Relaxed structures: P42/mnm CoGa3(001) on Im-3m Ir3Ge7(100)

2 cells of CoGa3(001) on 1 of Ir3Ge7(100), with [110] along [001]; the film is strained by −0.4% and −0.4% in the plane and +0.7% along its normal. The learned potential PET-MAD placed the film on the substrate, for up to three pairs of terminations. DFT then relaxed up to 6 Å on each side of the interface, with the rest of the substrate held and the rest of the film rigid, and the same atoms of each slab alone.

The interface (16 Co, 48 Ga, 42 Ge and 18 Ir atoms), relaxed in r2SCAN+rVV10:
124
Lattice="8.6742 0 0 0 8.6742 0 0 0 38.4" pbc="T T F"
Ge 8.178 4.308 6.528
Ge 1.31 1.341 7.338
Ge 7.232 1.348 7.334
Ge 7.206 7.249 7.342
Ge 1.312 7.273 7.344
Ge 1.755 4.296 7.762
Ir 4.127 4.261 7.807
Ge 4.233 1.896 8.105
Ge 4.233 6.633 8.313
Ge 6.475 4.301 8.583
Ir 8.572 2.919 8.909
Ir 8.575 5.707 8.907
Ir 2.879 8.641 8.905
Ir 5.673 8.643 8.886
Ge 7.151 1.426 10.244
Ge 1.432 1.483 10.217
Ge 1.416 7.154 10.226
Ir 4.408 4.361 10.313
Ge 7.171 7.215 10.254
Ge 0.019 4.317 10.976
Ge 4.291 8.67 10.973
Ge 2.927 2.925 11.64
Ge 5.767 2.902 11.7
Ge 2.918 5.751 11.661
Ge 5.777 5.775 11.713
Ir -0.001 -0.001 11.766
Ge 2.168 0 13.147
Ge 6.506 0 13.147
Ir 4.337 1.389 13.147
Ge 0 2.168 13.147
Ir 1.389 4.337 13.147
Ir 7.285 4.337 13.147
Ge 0 6.506 13.147
Ir 4.337 7.285 13.147
Ir 0.003 0.032 14.528
Ge 2.935 2.931 14.622
Ge 5.739 2.929 14.631
Ge 2.915 5.778 14.592
Ge 5.761 5.78 14.601
Ge 0.001 4.345 15.288
Ge 4.339 0.032 15.351
Ge 1.431 7.216 15.98
Ge 7.249 7.214 15.982
Ge 1.495 1.439 16.069
Ge 7.181 1.439 16.073
Ir 4.338 4.43 16.134
Ir 0.003 2.98 17.427
Ir 0.004 5.723 17.397
Ir 2.92 8.577 17.413
Ir 5.758 8.572 17.417
Ge 2.261 4.182 17.507
Ge 6.421 4.188 17.505
Ge 4.346 6.391 17.853
Ge 4.343 1.543 18.748
Ge 1.691 6.934 18.773
Ge 7.016 6.954 18.779
Ge 1.373 1.427 18.896
Ge 7.31 1.426 18.899
Ir 4.343 3.972 18.945
Ge 0.005 4.735 19.803
Ga 2.547 4.507 20.559
Ga 6.14 4.514 20.556
Co 2.997 2.099 20.704
Co 5.691 2.102 20.705
Ga 2.196 8.579 20.857
Ga 6.494 8.583 20.868
Co 1.319 6.455 21
Co 7.374 6.459 21.002
Ga 4.343 0.739 22.193
Ga 1.298 2.279 22.327
Ga 7.393 2.283 22.326
Ga 4.346 3.426 22.301
Ga 0.011 7.961 22.317
Ga 0.008 5.32 22.642
Ga 2.984 6.458 22.568
Ga 5.708 6.458 22.569
Ga 2.212 4.232 23.942
Ga 6.479 4.231 23.944
Ga 2.199 0.092 23.996
Ga 6.492 0.094 23.997
Co 0.009 0.847 24.035
Co 4.346 5.116 24.025
Co 4.346 7.867 24.012
Co 0.009 3.506 24.054
Ga 1.339 2.173 25.576
Ga 7.354 2.174 25.576
Ga 3.005 6.498 25.552
Ga 5.687 6.497 25.552
Ga 0.008 7.811 25.643
Ga 4.346 0.849 25.686
Ga 4.344 3.497 25.706
Ga 0.009 5.177 25.695
Ga 2.171 0.003 27.238
Ga 6.517 0.002 27.237
Co 2.997 2.167 27.237
Co 5.696 2.172 27.237
Ga 2.18 4.34 27.237
Ga 6.508 4.34 27.238
Co 1.359 6.509 27.237
Co 7.334 6.504 27.237
Ga 4.349 0.83 28.777
Ga 4.342 3.504 28.78
Ga 0.012 5.167 28.777
Ga 0.005 7.841 28.78
Ga 1.355 2.173 28.913
Ga 7.333 2.17 28.914
Ga 2.996 6.507 28.914
Ga 5.693 6.51 28.913
Co 0.008 0.844 30.446
Co 4.346 5.181 30.446
Ga 2.18 0.006 30.508
Co 0.01 3.501 30.451
Ga 2.185 4.327 30.529
Ga 6.518 4.343 30.508
Co 4.347 7.839 30.451
Ga 6.522 8.664 30.529
Ga 4.338 0.986 31.865
Ga 1.537 2.163 31.885
Ga 7.148 2.172 31.879
Ga 4.378 3.363 31.88
Ga 0.001 5.322 31.865
Ga 2.811 6.509 31.879
Ga 5.874 6.5 31.885
Ga 0.041 7.7 31.88

The strained slab of P42/mnm CoGa3(001) alone (16 Co and 48 Ga atoms), relaxed in r2SCAN+rVV10:
64
Lattice="8.6742 0 0 0 8.6742 0 0 0 25.6" pbc="T T F"
Ga 2.184 0.088 7.151
Ga 6.517 0.088 7.151
Ga 2.182 4.432 7.151
Ga 6.52 4.432 7.15
Co 3.07 2.261 7.549
Co 5.631 2.26 7.548
Co 1.279 6.598 7.548
Co 7.422 6.598 7.548
Ga 4.351 0.806 8.827
Ga 4.351 3.717 8.824
Ga 0.014 5.145 8.842
Ga 0.014 8.052 8.84
Ga 1.326 2.26 8.976
Ga 7.375 2.26 8.975
Ga 3.033 6.597 8.973
Ga 5.669 6.597 8.974
Ga 2.187 0.102 10.506
Ga 6.514 0.102 10.507
Ga 2.188 4.417 10.506
Ga 6.513 4.417 10.506
Co 0.014 0.918 10.602
Co 0.014 3.603 10.603
Co 4.351 5.256 10.597
Co 4.351 7.939 10.598
Ga 1.355 2.26 12.127
Ga 7.346 2.261 12.127
Ga 3.006 6.598 12.122
Ga 5.695 6.597 12.122
Ga 4.351 0.922 12.26
Ga 4.35 3.596 12.257
Ga 0.013 5.26 12.26
Ga 0.013 7.932 12.257
Ga 2.175 0.093 13.802
Ga 6.522 0.093 13.8
Co 3.001 2.257 13.801
Co 5.701 2.262 13.8
Ga 2.185 4.43 13.8
Ga 6.513 4.431 13.802
Co 1.364 6.599 13.8
Co 7.338 6.594 13.801
Ga 4.353 0.92 15.341
Ga 4.347 3.595 15.344
Ga 0.016 5.258 15.341
Ga 0.01 7.932 15.344
Ga 1.36 2.263 15.477
Ga 7.338 2.26 15.478
Ga 3.001 6.597 15.478
Ga 5.697 6.6 15.477
Co 0.013 0.934 17.01
Co 0.015 3.592 17.015
Co 4.35 5.271 17.01
Co 4.352 7.929 17.015
Ga 2.185 0.096 17.071
Ga 6.527 0.08 17.093
Ga 2.19 4.417 17.093
Ga 6.522 4.433 17.071
Ga 4.343 1.076 18.429
Ga 1.542 2.253 18.449
Ga 7.152 2.263 18.443
Ga 4.382 3.453 18.444
Ga 0.006 5.413 18.429
Ga 2.815 6.6 18.443
Ga 5.879 6.59 18.449
Ga 0.045 7.79 18.444

The interface (16 Co, 48 Ga, 42 Ge and 18 Ir atoms), relaxed in r2SCAN+rVV10:
124
Lattice="8.6742 0 0 0 8.6742 0 0 0 38.4" pbc="T T F"
Ge 8.635 4.316 6.536
Ge 4.321 8.561 6.539
Ge 1.362 1.344 7.403
Ge 7.319 1.335 7.399
Ge 1.352 7.304 7.398
Ge 7.302 7.295 7.39
Ir 4.323 4.291 7.994
Ge 4.329 1.902 8.092
Ge 1.932 4.307 8.149
Ge 6.712 4.306 8.222
Ge 4.326 6.678 8.281
Ir 8.666 2.916 8.981
Ir 8.668 5.731 8.972
Ir 2.929 8.653 8.984
Ir 5.739 8.653 8.973
Ge 1.481 1.468 10.322
Ge 7.188 1.46 10.321
Ge 1.467 7.183 10.322
Ge 7.198 7.185 10.325
Ir 4.34 4.349 10.47
Ge 0.002 4.324 11.054
Ge 4.334 8.672 11.056
Ge 2.909 2.906 11.787
Ge 5.765 2.904 11.789
Ge 2.901 5.768 11.797
Ge 5.771 5.767 11.8
Ir 0 8.673 11.862
Ge 2.168 0 13.239
Ge 6.506 0 13.239
Ir 4.337 1.389 13.239
Ge 0 2.168 13.239
Ir 1.389 4.337 13.239
Ir 7.285 4.337 13.239
Ge 0 6.506 13.239
Ir 4.337 7.285 13.239
Ir 8.664 0.006 14.628
Ge 2.905 2.92 14.712
Ge 5.744 2.933 14.732
Ge 2.907 5.749 14.705
Ge 5.737 5.732 14.719
Ge 4.358 8.673 15.336
Ge 8.638 4.316 15.476
Ge 1.462 1.423 16.112
Ge 1.457 7.23 16.08
Ge 7.245 7.168 16.116
Ge 7.272 1.517 16.162
Ir 4.25 4.336 16.28
Ir 5.711 0.011 17.391
Ir 0.081 5.745 17.509
Ir 2.975 8.634 17.453
Ir 0.113 2.891 17.616
Ge 4.474 6.472 17.624
Ge 4.478 2.225 17.655
Ge 2.25 4.35 17.964
Ge 7.076 4.403 18.812
Ge 1.694 7.029 18.847
Ge 1.759 1.521 18.866
Ge 7.136 7.323 18.931
Ge 7.063 1.368 18.998
Ir 4.649 4.393 19.086
Ga 4.063 2.446 20.535
Ga 4.041 6.424 20.494
Ga 0.06 2.491 20.669
Co 6.448 3.048 20.731
Co 6.414 5.804 20.746
Ga 8.592 6.666 20.928
Co 2.04 7.489 21.023
Co 2.063 1.474 21.075
Ga 3.584 0.108 22.196
Ga 4.998 4.448 22.185
Ga 7.738 4.444 22.252
Ga 0.661 0.185 22.392
Ga 6.355 1.457 22.427
Ga 6.29 7.455 22.42
Ga 2.022 3.156 22.555
Ga 2.049 5.822 22.554
Ga 4.186 2.273 23.889
Co 5.037 0.123 24.045
Co 7.689 0.129 24.041
Ga 8.5 2.3 24.001
Co 3.414 4.466 24.006
Ga 4.206 6.641 23.953
Ga 8.499 6.64 24.005
Co 0.647 4.473 24.051
Ga 6.341 1.471 25.566
Ga 2.046 3.137 25.564
Ga 2.036 5.79 25.572
Ga 6.355 7.465 25.574
Ga 0.679 0.127 25.698
Ga 3.346 0.129 25.67
Ga 5.019 4.458 25.696
Ga 7.672 4.466 25.698
Co 2.021 1.478 27.236
Ga 4.189 2.289 27.238
Ga 8.525 2.298 27.236
Co 6.353 3.115 27.237
Co 6.358 5.815 27.236
Ga 4.188 6.636 27.236
Ga 8.527 6.626 27.238
Co 2.016 7.452 27.237
Ga 0.679 0.13 28.776
Ga 3.353 0.124 28.78
Ga 5.016 4.467 28.776
Ga 7.691 4.461 28.78
Ga 6.359 1.474 28.913
Ga 2.019 3.115 28.913
Ga 2.022 5.811 28.913
Ga 6.356 7.452 28.913
Co 5.03 0.127 30.445
Co 0.693 4.464 30.445
Co 7.687 0.128 30.451
Ga 4.192 2.299 30.507
Ga 8.513 2.303 30.528
Co 3.35 4.465 30.451
Ga 4.176 6.641 30.528
Ga 8.529 6.636 30.507
Ga 0.834 0.12 31.865
Ga 3.212 0.159 31.88
Ga 6.349 1.655 31.885
Ga 2.021 2.929 31.878
Ga 5.171 4.457 31.865
Ga 7.549 4.496 31.88
Ga 2.012 5.993 31.885
Ga 6.358 7.266 31.878

The interface (16 Co, 48 Ga, 42 Ge and 18 Ir atoms), relaxed in r2SCAN+rVV10:
124
Lattice="8.6742 0 0 0 8.6742 0 0 0 38.4" pbc="T T F"
Ge 2.939 2.933 6.875
Ge 5.723 2.949 6.886
Ge 2.955 5.711 6.878
Ge 5.745 5.734 6.873
Ir 0.002 8.661 7.357
Ge 8.67 2.367 7.734
Ge 8.673 6.282 7.696
Ge 2.38 8.668 7.718
Ge 6.299 8.667 7.73
Ir 4.339 1.39 8.433
Ir 1.391 4.332 8.428
Ir 7.281 4.333 8.436
Ir 4.335 7.276 8.428
Ge 2.863 2.857 9.764
Ge 5.809 2.861 9.764
Ge 2.865 5.802 9.758
Ge 5.81 5.807 9.762
Ir 8.672 0.003 9.863
Ge 0 4.331 10.506
Ge 4.337 8.667 10.505
Ge 1.425 1.42 11.216
Ge 7.246 1.424 11.216
Ge 1.423 7.246 11.208
Ge 7.25 7.247 11.211
Ir 4.337 4.338 11.285
Ir 2.948 0 12.675
Ir 5.726 0 12.675
Ge 4.337 2.168 12.675
Ir 0 2.948 12.675
Ge 2.168 4.337 12.675
Ge 6.506 4.337 12.675
Ir 0 5.726 12.675
Ge 4.337 6.506 12.675
Ge 1.427 1.422 14.14
Ge 7.241 1.438 14.127
Ir 4.325 4.337 14.055
Ge 7.241 7.236 14.126
Ge 1.426 7.253 14.138
Ge 4.312 0 14.838
Ge 0.029 4.337 14.828
Ge 5.782 2.898 15.549
Ge 5.781 5.777 15.548
Ge 2.884 2.862 15.563
Ge 2.883 5.813 15.562
Ir 0.005 0 15.726
Ir 7.284 4.338 16.886
Ge 6.508 0.001 16.969
Ir 4.366 1.4 16.954
Ir 1.422 4.338 16.954
Ir 4.366 7.274 16.953
Ge 0.08 2.172 17.12
Ge 0.082 6.504 17.119
Ge 2.164 0 17.334
Ge 6.226 2.677 18.422
Ge 3.292 3.108 18.446
Ge 3.291 5.569 18.444
Ge 6.235 6.01 18.422
Ir 8.514 0.001 18.537
Ge 5.062 0.006 19.214
Ge 0.872 4.34 19.471
Ga 0.546 1.787 20.127
Ga 0.545 6.892 20.129
Co 6.765 1.331 20.381
Co 6.766 7.352 20.382
Ga 4.578 2.143 20.66
Co 2.47 3.025 20.683
Co 2.47 5.656 20.683
Ga 4.576 6.543 20.655
Ga 8.162 0.005 21.947
Ga 6.959 3.041 21.985
Ga 3.924 4.342 22.037
Ga 6.956 5.643 21.987
Ga 5.606 0.004 22.151
Ga 2.449 1.333 22.202
Ga 2.45 7.348 22.202
Ga 1.289 4.34 22.271
Ga 0.245 2.143 23.613
Ga 0.245 6.539 23.612
Co 1.125 0.004 23.702
Co 3.849 0.004 23.716
Ga 4.711 2.177 23.697
Co 5.531 4.341 23.711
Co 8.171 4.341 23.714
Ga 4.71 6.506 23.697
Ga 2.484 1.345 25.231
Ga 6.843 3.004 25.242
Ga 6.843 5.678 25.243
Ga 2.484 7.339 25.232
Ga 3.816 4.34 25.332
Ga 5.511 0.004 25.37
Ga 8.146 0.003 25.352
Ga 1.172 4.341 25.362
Co 6.84 1.354 26.906
Ga 0.334 2.166 26.908
Ga 4.67 2.175 26.906
Co 2.498 2.991 26.907
Co 2.503 5.691 26.906
Ga 0.333 6.512 26.906
Ga 4.671 6.503 26.908
Co 6.835 7.329 26.907
Ga 5.498 0.006 28.447
Ga 8.172 0 28.45
Ga 1.161 4.344 28.447
Ga 3.835 4.337 28.45
Ga 2.503 1.35 28.583
Ga 6.837 2.991 28.584
Ga 6.841 5.688 28.583
Ga 2.5 7.328 28.584
Co 1.174 0.003 30.116
Co 3.832 0.005 30.121
Co 5.511 4.34 30.116
Co 8.169 4.342 30.121
Ga 0.337 2.175 30.177
Ga 4.658 2.18 30.199
Ga 0.321 6.517 30.199
Ga 4.673 6.513 30.177
Ga 6.84 2.805 31.549
Ga 1.316 4.333 31.535
Ga 2.503 7.143 31.549
Ga 5.653 8.671 31.535
Ga 8.03 0.036 31.55
Ga 2.494 1.532 31.555
Ga 3.693 4.373 31.55
Ga 6.831 5.869 31.555
